Relaxed crystal structures

YCrO3 (Pnma), relaxed in r2SCAN+U:
{"group": "Pnma", "cell": {"a": 5.532, "b": 7.548, "c": 5.246}, "sites": [["Y", "4c", 0.0671, 0.25, 0.4822], ["Cr", "4a", 0, 0, 0], ["O", "4c", 0.4638, 0.25, 0.6065], ["O", "8d", 0.1984, 0.5545, 0.6937]]}

ScCrO3 (Pnma), relaxed in r2SCAN+U:
{"group": "Pnma", "cell": {"a": 5.359, "b": 7.403, "c": 5.026}, "sites": [["Sc", "4c", 0.0718, 0.25, 0.4748], ["Cr", "4a", 0, 0, 0], ["O", "4c", 0.4395, 0.25, 0.6388], ["O", "8d", 0.1911, 0.5701, 0.6847]]}

CrAsO3 (Pnma), relaxed in r2SCAN+U:
{"group": "Pnma", "cell": {"a": 5.761, "b": 7.447, "c": 4.921}, "sites": [["As", "4c", 0.4992, 0.25, 0.0223], ["Cr", "4a", 0, 0, 0], ["O", "4c", 0.4517, 0.25, 0.6563], ["O", "8d", 0.3155, 0.0654, 0.1484]]}

CrBO3 (Pnma), relaxed in r2SCAN+U:
{"group": "Pnma", "cell": {"a": 5.59, "b": 7.344, "c": 4.362}, "sites": [["B", "4c", 0.3703, 0.25, 0.9942], ["Cr", "4a", 0, 0, 0], ["O", "4c", 0.4625, 0.25, 0.7029], ["O", "8d", 0.3155, 0.0898, 0.1433]]}

CrBO3 (Pnma), relaxed in HSE06:
{"group": "Pnma", "cell": {"a": 5.584, "b": 7.327, "c": 4.345}, "sites": [["B", "4c", 0.369, 0.25, 0.9934], ["Cr", "4a", 0, 0, 0], ["O", "4c", 0.4623, 0.25, 0.7022], ["O", "8d", 0.3147, 0.0898, 0.1434]]}

InCrO3 (Pnma), relaxed in r2SCAN+U:
{"group": "Pnma", "cell": {"a": 5.37, "b": 7.572, "c": 5.172}, "sites": [["In", "4c", 0.0612, 0.25, 0.4794], ["Cr", "4a", 0, 0, 0], ["O", "4c", 0.4415, 0.25, 0.6255], ["O", "8d", 0.1955, 0.5665, 0.6918]]}

CrSiO3 (Pnma), relaxed in r2SCAN+U:
{"group": "Pnma", "cell": {"a": 5.398, "b": 9.631, "c": 4.219}, "sites": [["Si", "4c", 0.3257, 0.25, 0.9713], ["Cr", "4a", 0, 0, 0], ["O", "4c", 0.0763, 0.25, 0.7446], ["O", "8d", 0.3047, 0.105, 0.161]]}

LaCrO3 (Pnma), relaxed in r2SCAN+U:
{"group": "Pnma", "cell": {"a": 5.498, "b": 7.776, "c": 5.518}, "sites": [["La", "4c", 0.0242, 0.25, 0.4949], ["Cr", "4a", 0, 0, 0], ["O", "4c", 0.4902, 0.25, 0.5687], ["O", "8d", 0.2221, 0.5366, 0.7223]]}

CaCrO3 (Pnma), relaxed in r2SCAN+U:
{"group": "Pnma", "cell": {"a": 5.376, "b": 7.401, "c": 5.272}, "sites": [["Ca", "4c", 0.0398, 0.25, 0.4931], ["Cr", "4a", 0, 0, 0], ["O", "4c", 0.4861, 0.25, 0.5682], ["O", "8d", 0.2065, 0.536, 0.7178]]}
